Relaxed structures: CuSbF6

In CuSbF6, one Sb atom in 4 was replaced by P, Ti or Nb. All runs used one cell of 32 atoms, in which the atoms and the lattice relaxed.

P substituting for Sb in CuSbF6 (Fm-3m), 1 in 4, spin-polarized, relaxed in r2SCAN:
{"group": "Pm-3m", "cell": {"a": 7.982}, "sites": [["Cu", "1a", 0, 0, 0], ["Cu", "3c", 0, 0.5, 0.5], ["F", "6e", 0, 0, 0.2545], ["F", "6f", 0.2971, 0.5, 0.5], ["F", "12h", 0, 0.2486, 0.5], ["P", "1b", 0.5, 0.5, 0.5], ["Sb", "3d", 0, 0, 0.5]]}

P substituting for Sb in CuSbF6 (Fm-3m), 1 in 4, spin-polarized, relaxed in PBEsol:
{"group": "Pm-3m", "cell": {"a": 7.983}, "sites": [["Cu", "1a", 0, 0, 0], ["Cu", "3c", 0, 0.5, 0.5], ["F", "6e", 0, 0, 0.2514], ["F", "6f", 0.2962, 0.5, 0.5], ["F", "12h", 0, 0.2518, 0.5], ["P", "1b", 0.5, 0.5, 0.5], ["Sb", "3d", 0, 0, 0.5]]}

Ti substituting for Sb in CuSbF6 (Fm-3m), 1 in 4, spin-polarized, relaxed in r2SCAN:
{"group": "Pm-3m", "cell": {"a": 7.988}, "sites": [["Cu", "1a", 0, 0, 0], ["Cu", "3c", 0, 0.5, 0.5], ["F", "6e", 0, 0, 0.2586], ["F", "6f", 0.2622, 0.5, 0.5], ["F", "12h", 0, 0.2403, 0.5], ["Sb", "3d", 0, 0, 0.5], ["Ti", "1b", 0.5, 0.5, 0.5]]}

Ti substituting for Sb in CuSbF6 (Fm-3m), 1 in 4, spin-polarized, relaxed in PBEsol:
{"group": "Pm-3m", "cell": {"a": 7.977}, "sites": [["Cu", "1a", 0, 0, 0], ["Cu", "3c", 0, 0.5, 0.5], ["F", "6e", 0, 0, 0.2547], ["F", "6f", 0.2624, 0.5, 0.5], ["F", "12h", 0, 0.2443, 0.5], ["Sb", "3d", 0, 0, 0.5], ["Ti", "1b", 0.5, 0.5, 0.5]]}

Ti substituting for Sb in CuSbF6 (Fm-3m), 1 in 4, spin-polarized, relaxed in HSE06:
{"group": "Pm-3m", "cell": {"a": 8.095}, "sites": [["Cu", "1a", 0, 0, 0], ["Cu", "3c", 0, 0.5, 0.5], ["F", "6e", 0, 0, 0.2665], ["F", "6f", 0.2662, 0.5, 0.5], ["F", "12h", 0, 0.2337, 0.5], ["Sb", "3d", 0, 0, 0.5], ["Ti", "1b", 0.5, 0.5, 0.5]]}

Nb substituting for Sb in CuSbF6 (Fm-3m), 1 in 4, spin-polarized, relaxed in r2SCAN (doubtful: the cells may differ in a second way, such as a distortion that only some of them made, so their differences needn't come from the stated change):
{"group": "R-3", "cell": {"a": 10.667, "c": 14.192}, "sites": [["Cu", "3a", 0, 0, 0], ["Cu", "9e", 0, 0.5, 0], ["F", "18f", 0.0068, 0.3078, 0.7547], ["F", "18f", 0.008, 0.8082, 0.7535], ["F", "18f", 0.0258, 0.8681, 0.4213], ["F", "18f", 0.0333, 0.174, 0.9128], ["Nb", "3b", 0, 0, 0.5], ["Sb", "9d", 0, 0.5, 0.5]]}

Nb substituting for Sb in CuSbF6 (Fm-3m), 1 in 4, spin-polarized, relaxed in PBEsol:
{"group": "R-3", "cell": {"a": 11.355, "c": 13.948}, "sites": [["Cu", "3a", 0, 0, 0], ["Cu", "9e", 0, 0.5, 0], ["F", "18f", 0.0045, 0.7419, 0.2422], ["F", "18f", 0.0083, 0.7648, 0.745], ["F", "18f", 0.0548, 0.8986, 0.4209], ["F", "18f", 0.0838, 0.1693, 0.9156], ["Nb", "3b", 0, 0, 0.5], ["Sb", "9d", 0, 0.5, 0.5]]}
